Relaxed structures: Fm-3m Ca(110) on Cc Cu2SiSe3(010)

2 cells of Ca(110) on 1 of Cu2SiSe3(010), with [1-12] along [100]; the film is strained by −0.9% and −2.8% in the plane and +1.4% along its normal. The learned potential PET-MAD placed the film on the substrate, for up to three pairs of terminations. DFT then relaxed up to 6 Å on each side of the interface, with the rest of the substrate held and the rest of the film rigid, and the same atoms of each slab alone.

The interface (Ca12Cu16Se24Si8), relaxed in r2SCAN+rVV10:
60
Lattice="6.6531 0 0 2.1079 6.3166 0 0 0 46.08" pbc="T T F"
Se 4.475 5.409 6.68
Se 6.721 2.44 6.839
Si 4.844 3.396 7.535
Cu 0.564 0.263 7.685
Se 3.399 2.298 8.832
Cu 5.365 6.154 8.779
Cu 1.105 3.074 8.925
Se 7.728 5.5 9.051
Cu 4.363 3.161 10.84
Se 6.661 2.242 10.948
Se 4.387 5.552 10.894
Si 2.21 6.156 10.869
Se 7.708 5.404 12.793
Se 3.349 2.386 12.862
Si 1.179 3.006 12.863
Cu 5.435 6.314 12.888
Se 6.693 2.358 14.701
Cu 2.163 6.3 14.736
Cu 4.435 3.141 14.852
Se 4.42 5.517 14.886
Cu 1.054 3.156 16.7
Se 7.73 5.544 16.726
Si 5.559 6.164 16.724
Se 3.327 2.246 16.795
Se 4.381 5.404 18.635
Se 6.676 2.386 18.705
Si 4.506 3.006 18.706
Cu 2.108 6.314 18.73
Se 3.366 2.358 20.544
Cu 5.489 6.3 20.579
Cu 1.109 3.141 20.694
Se 7.747 5.517 20.729
Cu 4.381 3.156 22.543
Se 6.654 2.246 22.638
Se 4.403 5.544 22.568
Si 2.233 6.164 22.567
Se 3.328 2.291 24.509
Se 7.645 5.392 24.465
Si 1.189 3.005 24.552
Cu 5.28 6.208 24.676
Se 6.567 2.236 26.289
Cu 2.334 6.022 26.368
Cu 4.247 3.287 26.467
Se 4.585 5.567 26.805
Cu 1.791 3.56 27.084
Se 3.364 2.312 28.628
Se 7.817 5.497 28.552
Ca 6.397 2.058 29.289
Ca 3.787 4.979 29.44
Si 3.992 0.303 29.75
Ca 3.012 2.017 31.773
Ca 7.385 5.159 31.787
Ca 6.316 1.989 33.605
Ca 4.044 5.155 33.69
Ca 2.991 1.994 35.694
Ca 7.371 5.152 35.694
Ca 6.313 1.996 37.632
Ca 4.041 5.155 37.632
Ca 2.989 1.993 39.562
Ca 7.37 5.152 39.562

The strained slab of Fm-3m Ca(110) alone (Ca12), relaxed in r2SCAN+rVV10:
12
Lattice="6.6531 0 0 2.1079 6.3166 0 0 0 23.04" pbc="T T F"
Ca 5.834 1.695 6.651
Ca 3.585 4.87 6.65
Ca 2.514 1.706 8.582
Ca 6.898 4.86 8.582
Ca 5.847 1.701 10.517
Ca 3.575 4.86 10.516
Ca 2.522 1.701 12.522
Ca 6.902 4.859 12.522
Ca 5.844 1.704 14.46
Ca 3.571 4.862 14.46
Ca 2.52 1.7 16.39
Ca 6.9 4.859 16.39
